Relaxed structures: GaAs/Al0.125Ga0.875As0.125P0.875 on GaAs(001)

Each layer is strained to the substrate's lattice, and an alloy is one quasirandom cell.

Bulk Al0.125Ga0.875As0.125P0.875, strained in its (001) plane (2 Al, 2 As, 14 Ga and 14 P atoms), relaxed in r2SCAN+rVV10:
32
Lattice="7.9917 0 0 0 7.9917 0 0 0 10.5916" pbc="T T T"
Al 7.947 0.004 0.625
Ga 4.038 0.046 0.665
Ga 3.997 3.952 0.697
Ga 7.99 3.994 0.663
As 1.989 0.006 1.994
P 6.001 0.008 1.999
P 1.992 3.989 1.997
P 6 3.988 1.998
Ga 5.999 2.001 3.323
Ga 2 5.951 3.344
Ga 5.992 5.991 3.312
Ga 1.994 2.04 3.355
P 4.002 2.006 4.648
P 7.986 2.005 4.645
P 4.001 5.985 4.645
P 7.987 5.986 4.643
Ga 0.001 0.004 5.947
Ga 4.002 3.998 5.967
Ga 7.985 3.991 5.957
Ga 3.995 7.989 5.957
P 1.991 0.005 7.271
P 6.001 0.005 7.272
P 1.991 3.99 7.27
P 6 3.991 7.271
Ga 1.996 1.999 8.604
Al 5.997 2.006 8.593
Ga 1.955 5.992 8.571
Ga 6.037 5.986 8.56
P 4.003 2.006 9.913
P 7.985 2.007 9.917
As 4.003 5.988 9.92
P 7.984 5.986 9.923

A superlattice of the two layers (3 Al, 27 As, 45 Ga and 21 P atoms), relaxed in r2SCAN:
96
Lattice="7.9917 0 0 0 7.9917 0 0 0 32.84" pbc="T T T"
Ga 3.996 -0.001 0.697
Ga 4.006 3.996 0.717
Ga 7.98 4 0.723
Ga -0.001 7.987 0.705
As 1.999 3.998 2.119
As 5.992 3.998 2.139
As 1.999 7.989 2.115
As 5.992 7.989 2.117
Ga 1.998 1.997 3.528
Ga 5.993 1.993 3.534
Ga 1.999 5.994 3.531
Ga 5.992 5.998 3.538
As 0.001 1.996 4.944
As 3.994 1.996 4.945
As 0.001 5.995 4.945
As 3.994 5.995 4.948
Ga 0.001 0 6.358
Ga 3.995 0.001 6.36
Ga 0 3.995 6.356
Ga 3.995 3.995 6.358
As 1.997 0 7.77
As 5.994 0 7.771
As 1.997 3.995 7.77
As 5.994 3.995 7.771
Ga 1.998 1.997 9.182
Ga 5.994 1.997 9.184
Ga 1.998 5.995 9.182
Ga 5.994 5.994 9.184
As 0.002 1.996 10.597
As 3.994 1.995 10.596
As 0.002 5.995 10.595
As 3.994 5.995 10.595
Ga 3.995 0 12.013
Ga 0.005 3.996 12.005
Ga 3.991 3.995 12.003
Ga 0 7.991 12.013
As 1.999 3.996 13.425
As 5.993 3.995 13.402
As 1.997 7.991 13.43
As 5.994 7.991 13.426
Ga 1.997 1.999 14.841
Ga 5.995 2.011 14.823
Ga 1.999 5.991 14.845
Ga 5.993 5.979 14.825
As 4.006 2.007 16.244
As 7.982 2.005 16.248
As 4.006 5.984 16.245
As 7.982 5.986 16.247
Ga 4.045 7.99 17.638
Al 7.943 7.99 17.641
Ga 4 3.997 17.675
Ga 7.988 3.996 17.675
P 2 3.997 18.992
P 5.992 3.997 18.996
As 2 7.99 18.985
P 5.992 7.99 18.999
Ga 2.004 2.041 20.343
Ga 5.989 2.002 20.316
Ga 2.001 5.95 20.348
Ga 5.992 5.989 20.322
P 4.001 2.007 21.65
P 7.987 2.006 21.629
P 7.988 5.987 21.644
P 4 5.985 21.65
Ga 0.001 0.009 22.941
Ga 4.002 3.997 22.969
Ga 7.986 3.988 22.952
Ga 3.995 7.991 22.958
P 1.989 0.007 24.268
P 6.003 0.007 24.269
P 1.99 3.989 24.269
P 6.002 3.989 24.269
Ga 1.995 1.999 25.601
Al 5.999 2.006 25.591
Ga 1.952 5.994 25.568
Ga 6.039 5.986 25.556
P 4.004 2.006 26.91
P 7.985 2.006 26.914
As 4.002 5.989 26.917
P 7.984 5.988 26.92
Al 7.949 0.006 28.216
Ga 4.04 0.049 28.256
Ga 3.997 3.951 28.284
Ga 7.99 3.994 28.25
As 1.989 0.007 29.587
P 6.004 0.01 29.588
P 1.99 3.987 29.585
P 6.001 3.987 29.585
Ga 1.988 2.043 30.95
Ga 6.002 2.003 30.915
Ga 2 5.947 30.933
Ga 5.993 5.99 30.897
P 4.003 2.009 32.235
P 4.004 5.983 32.231
P 7.984 5.984 32.232
P 7.983 2.007 32.253
